Relaxed structures from a DFT study of these cases:
- the reaction In(OiPr)* + iPrOH(g) → In(OiPr)2* + H* (on O) at a top In atom (originally bonded to 5 O) on bare bixbyite In2O3(111)
- a top In atom (originally bonded to 5 O) carrying 1 OiPr (the surface has 1 H on its O atoms) on bare bixbyite In2O3(111)
- a top In atom (originally bonded to 5 O) carrying 2 OiPr (the surface has 2 H on its O atoms) on bare bixbyite In2O3(111)

They can include metastable forms and reference structures, such as a clean host or a free molecule. Learned potentials proposed many of the starting structures, and made any amorphous part.

A slab (C6H16In48O74), relaxed in r2SCAN+rVV10 with the first 40 atoms held:
144
Lattice="14.3236 0 0 -7.1618 12.4046 0 0 0 27.5" pbc="T T F"
O -0.072 6.263 6
O 1.769 9.211 6
O -1.705 9.331 6
O 3.417 6.011 6.369
O -3.668 6.436 6.37
O 0.243 12.359 6.369
O 10.505 0.03 6.508
O 8.788 2.981 6.468
O 1.933 3.287 6.508
O 5.347 3.3 6.468
O 7.343 6.12 6.468
O 9.039 9.083 6.508
In -0.003 8.268 6.784
In 6.966 1.944 6.857
In 9.152 5.06 6.857
In 5.36 5.396 6.857
In -1.804 5.543 6.966
In 3.259 8.071 6.965
In -1.463 11.191 6.966
In 10.611 2.016 7.104
In 3.6 2.203 7.105
In 1.517 5.307 7.093
In 7.267 8.181 7.105
In -3.327 8.433 7.094
In 1.802 11.065 7.093
In 0.326 2.225 7.333
In -5.4 11.005 7.333
In 5.066 11.575 7.333
O 1.904 0.682 7.372
O 12.775 1.308 7.37
O 6.798 10.41 7.373
O 5.116 0.781 7.595
O 11.085 4.04 7.595
O 5.277 7.579 7.595
O -0.346 4.232 7.854
O 3.665 9.989 7.854
O -3.326 10.585 7.854
O 1.596 7.308 8.069
O -1.633 7.364 8.07
O 0.03 10.133 8.069
O 8.796 5.163 8.929
O 7.187 2.231 8.961
O 5.43 5.04 8.978
O 10.512 1.831 9.208
O 7.489 8.232 9.222
O 3.486 2.375 9.255
O 1.976 11.637 9.315
O 1.931 4.845 9.413
O -3.919 8.312 9.357
O 0.292 1.975 9.494
O -5.594 11.153 9.475
O 5.286 11.681 9.465
In 10.515 4.001 9.737
In 2.041 0.839 9.818
In 5.383 1.299 9.805
In 5.584 7.119 9.765
In 6.84 10.222 9.801
In 12.534 1.357 9.853
In -0.021 4.14 9.975
In 7.135 4.151 10.008
In -3.589 10.34 9.955
In 3.569 10.349 9.978
In 8.699 1.155 10.116
In 1.741 6.912 10.119
In 8.977 6.969 10.122
In -2.046 7.453 10.11
In 0.304 10.467 10.122
In 3.797 4.253 10.272
O -0.312 6.293 10.492
O 1.891 8.987 10.487
O -1.617 9.547 10.467
O -1.952 3.409 10.583
O 5.2 9.031 10.597
O -3.256 12.385 10.583
O 6.841 0.05 10.741
O 10.865 5.899 10.683
O 3.778 6.428 10.738
O 7.136 6.115 10.929
O 8.865 3.305 10.951
O 5.491 3.11 11.103
O 1.688 0.88 11.933
O 12.579 0.962 11.902
O 7.159 10.611 11.863
O 9.159 0.799 12.101
O 0.301 4.043 12.098
O -3.891 10.165 12.132
O 3.51 10.673 12.08
O 9.221 7.504 12.278
O 3.266 4.108 12.49
O 0.332 10.205 12.46
In -0.339 6.058 12.624
O 1.539 6.954 12.615
O -1.93 7.609 12.584
In 2.098 9.139 12.649
In -1.753 9.689 12.597
In -3.732 12.261 12.747
In 10.723 6.069 12.81
In -1.63 2.956 12.857
In 3.659 6.261 12.867
In 8.592 9.435 12.855
In 5.322 9.614 12.857
In 7.331 0.005 12.964
In 14.17 0.05 13.029
In 1.706 2.761 12.995
In 8.983 2.872 13.034
In 7.388 6.373 13.029
In 10.869 0.132 13.191
O 5.551 5.471 13.225
In 5.299 3.324 13.312
O 7.063 2.091 13.417
O -1.944 4.993 13.442
O 8.987 5.004 13.436
O -1.829 11.625 13.395
O 3.796 8.253 13.478
O 6.939 8.369 13.569
O 10.867 2.266 13.697
O -0.004 1.974 13.921
O 3.4 1.689 13.983
O -5.518 11.296 14.031
O 5.396 11.445 13.966
O 1.863 11.846 14.324
H -5.556 11.274 14.993
H 7.18 4.456 15.111
H 1.81 11.921 15.281
H 2.183 0.772 15.37
C 3.042 1.453 15.391
O 5.296 3.593 15.352
H 1.624 3.08 15.571
H -2.663 12.28 15.621
C 6.45 4.189 15.898
H 5.603 6.176 15.928
C 2.565 2.744 16.028
H 3.344 3.505 15.968
C 4.196 0.799 16.118
H 5.042 1.486 16.135
H 7.412 2.299 16.271
C 6.072 5.475 16.623
C 7.154 3.205 16.825
H 3.902 0.566 17.144
H 2.329 2.564 17.079
H 6.947 5.956 17.069
H 8.069 3.633 17.244
H 5.358 5.251 17.42
H 6.491 2.929 17.65

A slab (C6H16In48O74), relaxed in r2SCAN+rVV10 with the first 40 atoms held:
144
Lattice="14.3236 0 0 -7.1618 12.4046 0 0 0 27.5" pbc="T T F"
O -0.072 6.263 6
O 1.769 9.211 6
O -1.705 9.331 6
O 3.417 6.011 6.369
O -3.668 6.436 6.37
O 0.243 12.359 6.369
O 10.505 0.03 6.508
O 8.788 2.981 6.468
O 1.933 3.287 6.508
O 5.347 3.3 6.468
O 7.343 6.12 6.468
O 9.039 9.083 6.508
In -0.003 8.268 6.784
In 6.966 1.944 6.857
In 9.152 5.06 6.857
In 5.36 5.396 6.857
In -1.804 5.543 6.966
In 3.259 8.071 6.965
In -1.463 11.191 6.966
In 10.611 2.016 7.104
In 3.6 2.203 7.105
In 1.517 5.307 7.093
In 7.267 8.181 7.105
In -3.327 8.433 7.094
In 1.802 11.065 7.093
In 0.326 2.225 7.333
In -5.4 11.005 7.333
In 5.066 11.575 7.333
O 1.904 0.682 7.372
O 12.775 1.308 7.37
O 6.798 10.41 7.373
O 5.116 0.781 7.595
O 11.085 4.04 7.595
O 5.277 7.579 7.595
O -0.346 4.232 7.854
O 3.665 9.989 7.854
O -3.326 10.585 7.854
O 1.596 7.308 8.069
O -1.633 7.364 8.07
O 0.03 10.133 8.069
O 8.792 5.175 8.938
O 7.177 2.232 8.967
O 5.432 5.044 8.981
O 10.518 1.834 9.219
O 7.481 8.215 9.227
O 3.502 2.383 9.251
O -3.922 8.302 9.34
O 1.973 11.638 9.316
O 1.931 4.851 9.422
O 0.291 1.978 9.488
O -5.6 11.159 9.476
O 5.278 11.684 9.464
In 10.523 4.001 9.742
In 2.047 0.847 9.836
In 5.372 1.268 9.797
In 5.581 7.124 9.759
In 6.836 10.22 9.809
In 12.548 1.346 9.892
In -0.02 4.13 9.982
In 7.144 4.155 9.993
In -3.59 10.335 9.954
In 3.57 10.35 9.972
In 8.702 1.153 10.121
In 1.724 6.92 10.117
In 8.972 6.984 10.142
In -2.052 7.454 10.108
In 0.303 10.462 10.118
In 3.795 4.256 10.253
O -1.601 9.534 10.448
O -0.319 6.286 10.485
O 1.895 8.987 10.491
O -1.949 3.405 10.602
O 5.175 9.017 10.578
O -3.262 12.372 10.59
O 6.847 0.055 10.742
O 10.852 5.899 10.693
O 3.78 6.409 10.754
O 8.858 3.309 10.956
O 7.098 6.1 10.973
O 5.486 3.118 11.102
O 7.1 10.593 11.85
O 1.75 1.017 11.923
O 12.645 0.96 11.947
O 9.148 0.813 12.119
O 0.329 4.067 12.108
O -3.85 10.091 12.084
O 3.515 10.695 12.067
O 9.221 7.542 12.296
O 0.322 10.204 12.445
O 3.311 4.146 12.565
In -0.359 6.06 12.619
O 1.513 6.981 12.618
O -1.926 7.602 12.58
In -1.768 9.691 12.583
In 2.1 9.184 12.654
In 10.721 6.087 12.817
In -3.826 12.186 12.808
In -1.607 2.949 12.879
In 3.58 6.304 12.855
In 8.596 9.533 12.94
In 5.332 9.64 12.858
In 1.723 2.793 13.045
In 8.984 2.872 13.029
In 7.449 6.451 13.029
In 0.162 12.378 12.961
In 14.249 0.023 13.148
In 10.894 0.143 13.189
In 5.237 3.113 13.236
O -1.958 4.987 13.443
O 5.538 5.61 13.404
O -1.839 11.631 13.388
O 7.05 2.067 13.465
O 8.97 5.011 13.452
O 3.786 8.276 13.476
O 6.939 8.393 13.596
O 10.865 2.273 13.699
O -5.498 11.388 13.893
O 3.593 1.724 13.972
O 0.022 2.016 13.969
O 5.38 11.454 13.993
O 1.864 11.803 14.305
H 5.462 5.131 14.354
O 5.388 4.02 15.187
H 7.461 4.16 15.253
H 1.815 11.817 15.265
C 3.646 1.664 15.453
H 2.83 3.651 15.612
H -2.96 11.993 15.577
H 4.64 2.007 15.724
H 1.608 2.33 15.764
H -4.706 12.277 15.768
C 6.605 4.059 15.94
C 3.448 0.265 15.989
C 2.631 2.646 16.001
H 6.84 1.921 16.086
H 6.429 6.203 16.235
C 6.804 2.789 16.747
C 6.563 5.293 16.828
H 3.585 0.294 17.074
H 2.713 2.712 17.088
H 7.747 2.837 17.298
H 7.489 5.393 17.399
H 5.993 2.66 17.469
H 5.727 5.223 17.528

A slab (C6H16In48O74), relaxed in r2SCAN+rVV10 with the first 40 atoms held:
144
Lattice="14.3236 0 0 -7.1618 12.4046 0 0 0 27.5" pbc="T T F"
O -0.072 6.263 6
O 1.769 9.211 6
O -1.705 9.331 6
O 3.417 6.011 6.369
O -3.668 6.436 6.37
O 0.243 12.359 6.369
O 10.505 0.03 6.508
O 8.788 2.981 6.468
O 1.933 3.287 6.508
O 5.347 3.3 6.468
O 7.343 6.12 6.468
O 9.039 9.083 6.508
In -0.003 8.268 6.784
In 6.966 1.944 6.857
In 9.152 5.06 6.857
In 5.36 5.396 6.857
In -1.804 5.543 6.966
In 3.259 8.071 6.965
In -1.463 11.191 6.966
In 10.611 2.016 7.104
In 3.6 2.203 7.105
In 1.517 5.307 7.093
In 7.267 8.181 7.105
In -3.327 8.433 7.094
In 1.802 11.065 7.093
In 0.326 2.225 7.333
In -5.4 11.005 7.333
In 5.066 11.575 7.333
O 1.904 0.682 7.372
O 12.775 1.308 7.37
O 6.798 10.41 7.373
O 5.116 0.781 7.595
O 11.085 4.04 7.595
O 5.277 7.579 7.595
O -0.346 4.232 7.854
O 3.665 9.989 7.854
O -3.326 10.585 7.854
O 1.596 7.308 8.069
O -1.633 7.364 8.07
O 0.03 10.133 8.069
O 8.796 5.169 8.938
O 7.173 2.225 8.976
O 5.431 5.034 8.979
O 10.518 1.832 9.218
O 7.484 8.219 9.224
O 3.513 2.384 9.257
O -3.923 8.303 9.347
O 1.969 11.638 9.319
O 1.922 4.851 9.408
O 0.297 1.979 9.489
O -5.597 11.161 9.475
O 5.279 11.683 9.463
In 10.527 4.007 9.733
In 2.054 0.846 9.834
In 5.375 1.275 9.82
In 5.585 7.126 9.756
In 6.839 10.221 9.81
In 12.552 1.345 9.889
In -0.024 4.134 9.978
In 7.142 4.156 9.994
In -3.591 10.337 9.957
In 3.571 10.346 9.97
In 8.708 1.15 10.123
In 1.722 6.92 10.117
In -2.054 7.454 10.108
In 0.302 10.455 10.114
In 3.788 4.267 10.241
In 8.97 6.984 10.154
O -0.322 6.287 10.487
O 1.892 8.993 10.488
O -1.599 9.537 10.451
O -1.954 3.401 10.596
O 5.178 9.02 10.578
O -3.253 12.373 10.597
O 10.851 5.9 10.696
O 3.773 6.434 10.719
O 6.861 0.056 10.773
O 8.862 3.299 10.95
O 7.111 6.101 10.953
O 5.505 3.121 11.141
O 7.109 10.581 11.85
O 1.748 0.995 11.919
O 12.657 0.956 11.943
O 9.157 0.826 12.135
O 0.301 4.058 12.107
O -3.846 10.093 12.086
O 3.511 10.697 12.062
O 9.196 7.519 12.317
O 3.232 4.181 12.469
O 0.316 10.175 12.455
In -0.355 6.064 12.621
O 1.525 6.979 12.606
O -1.928 7.603 12.583
In -1.781 9.692 12.587
In 2.104 9.171 12.652
In 10.714 6.097 12.822
In 3.63 6.33 12.837
In -3.814 12.203 12.828
In -1.577 2.947 12.881
In 8.597 9.507 12.942
In 5.339 9.634 12.853
In 1.715 2.786 13.016
In 9.097 2.896 13.001
In 7.37 6.4 13.042
In 0.2 12.309 12.961
In 14.267 0.009 13.142
In 10.921 0.13 13.184
In 5.163 3.415 13.242
O 5.494 5.512 13.328
O -1.963 4.988 13.439
O 8.97 4.991 13.435
O -1.827 11.641 13.405
O 7.154 2.041 13.53
O 3.79 8.293 13.49
O 6.922 8.37 13.585
O 10.917 2.25 13.727
O -5.483 11.364 13.888
O 3.56 1.823 13.971
O 0.036 2 13.973
O 5.396 11.444 13.99
O 1.888 11.769 14.301
H 6.859 2.351 14.457
O 5.927 3.313 15.225
H 7.2 4.954 15.251
H 1.834 11.743 15.26
C 3.502 1.828 15.45
H 3.214 3.98 15.46
H 1.699 3.013 15.624
H 1.814 0.486 15.734
H -3.77 12.089 15.718
H 4.534 1.892 15.785
C 2.764 3.08 15.889
C 6.592 4.341 15.938
H 4.944 5.729 15.912
C 2.86 0.588 16.022
H 8.287 3.069 16.39
C 5.603 5.254 16.64
C 7.552 3.684 16.918
H 2.808 3.191 16.974
H 2.916 0.652 17.112
H 6.123 6.045 17.185
H 5.002 4.681 17.35
H 8.098 4.435 17.494
H 7.001 3.043 17.61

A slab (C6H16In48O74), relaxed in r2SCAN+rVV10 with the first 40 atoms held:
144
Lattice="14.3236 0 0 -7.1618 12.4046 0 0 0 27.5" pbc="T T F"
O -0.072 6.263 6
O 1.769 9.211 6
O -1.705 9.331 6
O 3.417 6.011 6.369
O -3.668 6.436 6.37
O 0.243 12.359 6.369
O 10.505 0.03 6.508
O 8.788 2.981 6.468
O 1.933 3.287 6.508
O 5.347 3.3 6.468
O 7.343 6.12 6.468
O 9.039 9.083 6.508
In -0.003 8.268 6.784
In 6.966 1.944 6.857
In 9.152 5.06 6.857
In 5.36 5.396 6.857
In -1.804 5.543 6.966
In 3.259 8.071 6.965
In -1.463 11.191 6.966
In 10.611 2.016 7.104
In 3.6 2.203 7.105
In 1.517 5.307 7.093
In 7.267 8.181 7.105
In -3.327 8.433 7.094
In 1.802 11.065 7.093
In 0.326 2.225 7.333
In -5.4 11.005 7.333
In 5.066 11.575 7.333
O 1.904 0.682 7.372
O 12.775 1.308 7.37
O 6.798 10.41 7.373
O 5.116 0.781 7.595
O 11.085 4.04 7.595
O 5.277 7.579 7.595
O -0.346 4.232 7.854
O 3.665 9.989 7.854
O -3.326 10.585 7.854
O 1.596 7.308 8.069
O -1.633 7.364 8.07
O 0.03 10.133 8.069
O 8.805 5.156 8.924
O 7.191 2.228 8.959
O 5.424 5.04 8.976
O 10.507 1.832 9.213
O 7.491 8.242 9.218
O 3.484 2.371 9.252
O 1.972 11.64 9.323
O 1.927 4.841 9.405
O -3.91 8.315 9.353
O 0.288 1.971 9.493
O -5.593 11.156 9.478
O 5.28 11.681 9.465
In 10.516 4 9.74
In 2.04 0.843 9.829
In 5.38 1.293 9.799
In 5.58 7.117 9.77
In 6.836 10.224 9.793
In 12.532 1.357 9.852
In -0.014 4.131 9.984
In 7.137 4.155 9.995
In -3.586 10.341 9.955
In 3.564 10.347 9.979
In 8.695 1.158 10.125
In 1.741 6.908 10.116
In 8.986 6.973 10.103
In -2.038 7.451 10.112
In 0.303 10.469 10.126
In 3.789 4.251 10.265
O -0.308 6.286 10.497
O 1.885 8.983 10.487
O -1.614 9.547 10.47
O -1.951 3.409 10.585
O 5.193 9.03 10.595
O -3.257 12.381 10.589
O 10.867 5.899 10.682
O 3.767 6.422 10.741
O 6.834 0.054 10.753
O 7.162 6.125 10.893
O 8.858 3.311 10.96
O 5.498 3.103 11.08
O 1.697 0.903 11.943
O 12.565 0.963 11.902
O 7.146 10.615 11.851
O 9.122 0.821 12.124
O 0.304 4.027 12.115
O -3.885 10.156 12.135
O 3.492 10.678 12.082
O 9.228 7.511 12.27
O 3.251 4.079 12.475
O 0.336 10.207 12.466
In -0.337 6.044 12.629
O 1.539 6.944 12.629
O -1.924 7.604 12.583
In 2.094 9.126 12.648
In -1.745 9.684 12.6
In 10.722 6.071 12.809
In 8.584 9.441 12.84
In -3.745 12.244 12.753
In -1.635 2.957 12.858
In 3.651 6.241 12.882
In 5.312 9.616 12.853
In 7.308 0.018 12.981
In 14.158 0.052 13.026
In 8.964 2.887 13.047
In 7.406 6.393 12.996
In 1.711 2.744 13.061
O 5.578 5.485 13.067
In 10.851 0.137 13.194
In 5.29 3.363 13.254
O -1.952 4.991 13.446
O -1.828 11.618 13.412
O 7.025 2.129 13.496
O 8.981 5.014 13.451
O 3.797 8.244 13.476
O 6.936 8.375 13.562
O 10.854 2.272 13.694
O -0.023 1.968 13.939
O 3.41 1.596 14.033
O -5.559 11.315 13.982
O 5.379 11.446 13.962
O 1.842 11.873 14.339
H -5.536 11.328 14.944
O 4.826 3.962 15.18
H 6.729 4.801 15.315
H 1.795 11.939 15.297
C 3.542 1.52 15.495
H -3.079 11.812 15.462
H 4.514 1.956 15.714
H 2.586 3.418 15.76
H 5.057 6.555 15.763
H 1.472 2.005 15.894
C 5.851 4.552 15.943
C 3.511 0.113 16.069
C 2.472 2.39 16.118
H -4.67 12.158 16.239
H 6.708 2.664 16.543
C 5.338 5.85 16.551
C 6.335 3.578 17.013
H 3.985 0.143 17.054
H 2.593 2.424 17.203
H 4.456 5.643 17.163
H 6.092 6.328 17.182
H 7.139 4.01 17.614
H 5.508 3.315 17.679

A slab (C6H16In48O74), relaxed in r2SCAN+rVV10 with the first 40 atoms held:
144
Lattice="14.3236 0 0 -7.1618 12.4046 0 0 0 27.5" pbc="T T F"
O -0.072 6.263 6
O 1.769 9.211 6
O -1.705 9.331 6
O 3.417 6.011 6.369
O -3.668 6.436 6.37
O 0.243 12.359 6.369
O 10.505 0.03 6.508
O 8.788 2.981 6.468
O 1.933 3.287 6.508
O 5.347 3.3 6.468
O 7.343 6.12 6.468
O 9.039 9.083 6.508
In -0.003 8.268 6.784
In 6.966 1.944 6.857
In 9.152 5.06 6.857
In 5.36 5.396 6.857
In -1.804 5.543 6.966
In 3.259 8.071 6.965
In -1.463 11.191 6.966
In 10.611 2.016 7.104
In 3.6 2.203 7.105
In 1.517 5.307 7.093
In 7.267 8.181 7.105
In -3.327 8.433 7.094
In 1.802 11.065 7.093
In 0.326 2.225 7.333
In -5.4 11.005 7.333
In 5.066 11.575 7.333
O 1.904 0.682 7.372
O 12.775 1.308 7.37
O 6.798 10.41 7.373
O 5.116 0.781 7.595
O 11.085 4.04 7.595
O 5.277 7.579 7.595
O -0.346 4.232 7.854
O 3.665 9.989 7.854
O -3.326 10.585 7.854
O 1.596 7.308 8.069
O -1.633 7.364 8.07
O 0.03 10.133 8.069
O 7.228 2.206 8.938
O 8.794 5.195 8.944
O 5.451 5.066 8.969
O 10.533 1.832 9.222
O 3.505 2.368 9.239
O 7.461 8.192 9.249
O 1.98 11.64 9.321
O 1.93 4.861 9.371
O -3.934 8.306 9.353
O 0.297 1.969 9.497
O -5.602 11.177 9.49
O 5.282 11.679 9.471
In 10.543 4.002 9.744
In 5.389 1.241 9.761
In 5.545 7.121 9.797
In 6.846 10.221 9.824
In 2.05 0.874 9.909
In 12.557 1.34 9.902
In 7.178 4.146 9.944
In -0.006 4.124 9.977
In -3.597 10.342 9.959
In 3.572 10.355 9.975
In 8.718 1.152 10.12
In 1.726 6.914 10.12
In -2.059 7.455 10.104
In 0.308 10.46 10.117
In 3.806 4.263 10.164
In 8.958 6.987 10.167
O -1.6 9.539 10.447
O -0.339 6.271 10.458
O 1.902 8.997 10.46
O -1.94 3.397 10.611
O 5.178 9.031 10.59
O -3.257 12.377 10.602
O 6.857 0.05 10.749
O 10.841 5.9 10.699
O 3.766 6.391 10.825
O 5.598 3.073 10.967
O 8.882 3.313 10.955
O 7.04 6.053 11.037
O 7.114 10.581 11.876
O 12.668 0.943 11.959
O 1.81 1.096 12.021
O 9.148 0.817 12.128
O 0.344 4.07 12.089
O -3.852 10.098 12.094
O 3.506 10.666 12.099
O 3.441 4.02 12.275
O 9.196 7.521 12.315
O 1.439 7.018 12.518
O 0.336 10.199 12.464
In -0.383 6.04 12.594
O -1.944 7.602 12.576
In 2.108 9.121 12.615
In -1.764 9.694 12.575
In 10.722 6.087 12.82
In -3.818 12.211 12.831
In -1.578 2.94 12.879
In 5.319 9.597 12.85
In 9.013 2.872 13.024
In 5.271 3.115 13.024
In 3.362 6.104 12.978
In 8.599 9.519 12.951
In 0.17 12.377 12.962
In 7.429 6.382 13.065
In 14.281 0.041 13.18
In 10.909 0.13 13.201
In 1.765 2.949 13.192
O -1.965 4.976 13.448
O 3.786 8.135 13.422
O -1.837 11.642 13.378
O 7.042 2.121 13.492
O 8.987 4.996 13.481
O 6.919 8.334 13.587
O 10.885 2.26 13.697
O 5.613 5.224 13.822
O -5.467 11.373 13.935
O 3.733 1.86 14.028
O 0.031 2.04 13.995
O 5.397 11.422 13.991
O 1.85 11.892 14.342
O 2.341 4.785 14.431
H 1.841 5.113 15.184
C 5.528 5.212 15.297
H 1.79 11.925 15.3
H 4.559 7.158 15.406
H 5.945 1.376 15.508
C 3.82 1.812 15.493
H 6.825 3.474 15.486
H 4.603 4.669 15.523
H 2.352 0.244 15.738
H 7.647 5.019 15.692
H 6.294 7.21 15.65
H -2.254 12.363 15.674
H 1.658 1.865 15.775
H 3.936 2.853 15.819
C 5.398 6.616 15.846
C 6.714 4.482 15.893
C 5.02 1.007 15.953
C 2.528 1.271 16.069
H 5.252 6.561 16.927
H 5.103 1.078 17.04
H 6.593 4.406 16.975
H 2.588 1.281 17.16

A slab (C6H16In48O74), relaxed in r2SCAN+rVV10 with the first 40 atoms held:
144
Lattice="14.3236 0 0 -7.1618 12.4046 0 0 0 27.5" pbc="T T F"
O -0.072 6.263 6
O 1.769 9.211 6
O -1.705 9.331 6
O 3.417 6.011 6.369
O -3.668 6.436 6.37
O 0.243 12.359 6.369
O 10.505 0.03 6.508
O 8.788 2.981 6.468
O 1.933 3.287 6.508
O 5.347 3.3 6.468
O 7.343 6.12 6.468
O 9.039 9.083 6.508
In -0.003 8.268 6.784
In 6.966 1.944 6.857
In 9.152 5.06 6.857
In 5.36 5.396 6.857
In -1.804 5.543 6.966
In 3.259 8.071 6.965
In -1.463 11.191 6.966
In 10.611 2.016 7.104
In 3.6 2.203 7.105
In 1.517 5.307 7.093
In 7.267 8.181 7.105
In -3.327 8.433 7.094
In 1.802 11.065 7.093
In 0.326 2.225 7.333
In -5.4 11.005 7.333
In 5.066 11.575 7.333
O 1.904 0.682 7.372
O 12.775 1.308 7.37
O 6.798 10.41 7.373
O 5.116 0.781 7.595
O 11.085 4.04 7.595
O 5.277 7.579 7.595
O -0.346 4.232 7.854
O 3.665 9.989 7.854
O -3.326 10.585 7.854
O 1.596 7.308 8.069
O -1.633 7.364 8.07
O 0.03 10.133 8.069
O 7.227 2.209 8.938
O 8.792 5.195 8.946
O 5.45 5.064 8.972
O 10.534 1.832 9.221
O 3.507 2.369 9.239
O 7.462 8.19 9.249
O 1.98 11.642 9.319
O 1.932 4.86 9.377
O -3.933 8.302 9.351
O 0.293 1.972 9.491
O -5.603 11.174 9.489
O 5.286 11.679 9.472
In 10.543 4.003 9.744
In 5.391 1.246 9.761
In 5.545 7.119 9.797
In 6.847 10.217 9.828
In 2.045 0.874 9.893
In 12.556 1.341 9.902
In -0.007 4.124 9.977
In 7.176 4.146 9.951
In -3.598 10.335 9.954
In 3.575 10.357 9.974
In 8.718 1.154 10.118
In 1.726 6.915 10.122
In -2.057 7.456 10.106
In 0.308 10.461 10.116
In 3.807 4.257 10.177
In 8.958 6.987 10.171
O -1.6 9.541 10.449
O -0.341 6.268 10.457
O 1.904 9.001 10.455
O -1.942 3.398 10.611
O 5.178 9.028 10.59
O -3.258 12.374 10.588
O 6.856 0.052 10.749
O 10.841 5.902 10.7
O 3.77 6.382 10.831
O 5.599 3.069 10.982
O 8.882 3.312 10.952
O 7.042 6.056 11.042
O 7.119 10.569 11.882
O 12.675 0.945 11.96
O 1.788 1.095 11.998
O 9.151 0.819 12.126
O 0.34 4.065 12.09
O -3.85 10.094 12.089
O 3.51 10.672 12.096
O 3.445 4.001 12.292
O 9.196 7.527 12.321
O 1.442 7.027 12.498
O 0.337 10.205 12.463
In -0.376 6.041 12.596
O -1.939 7.606 12.577
In 2.111 9.127 12.609
In -1.763 9.701 12.579
In 10.727 6.091 12.82
In -3.821 12.212 12.78
In -1.57 2.942 12.881
In 5.322 9.596 12.856
In 9.018 2.873 13.021
In 5.269 3.098 13.049
In 3.367 6.109 12.976
In 8.604 9.523 12.97
In 0.174 12.38 12.958
In 7.433 6.385 13.07
In 14.288 0.043 13.175
In 10.914 0.132 13.2
In 1.764 2.947 13.195
O -1.959 4.98 13.449
O 3.788 8.143 13.415
O -1.841 11.656 13.384
O 7.048 2.123 13.502
O 8.993 4.996 13.468
O 6.924 8.332 13.616
O 10.891 2.261 13.695
O 5.607 5.223 13.823
O -5.451 11.393 13.931
O 3.708 1.823 14.016
O 0.04 2.035 14.005
O 5.402 11.424 13.989
O 1.853 11.892 14.34
O 2.304 4.833 14.401
H 1.822 5.166 15.163
C 5.533 5.188 15.295
H 1.794 11.929 15.299
H 3.364 0.282 15.353
H 5.793 0.825 15.398
C 3.697 1.327 15.401
H 7.122 3.71 15.432
H 4.713 4.497 15.53
H 4.239 6.933 15.476
H 5.952 7.289 15.592
H 7.649 5.372 15.721
H 1.678 2.016 15.797
C 6.83 4.663 15.878
C 5.188 6.551 15.855
C 5.078 1.369 16.011
H 5.422 2.4 16.126
C 2.684 2.099 16.22
H 2.962 3.153 16.284
H 5.122 6.486 16.943
H 5.053 0.916 17.004
H 6.718 4.522 16.956
H 2.645 1.689 17.232
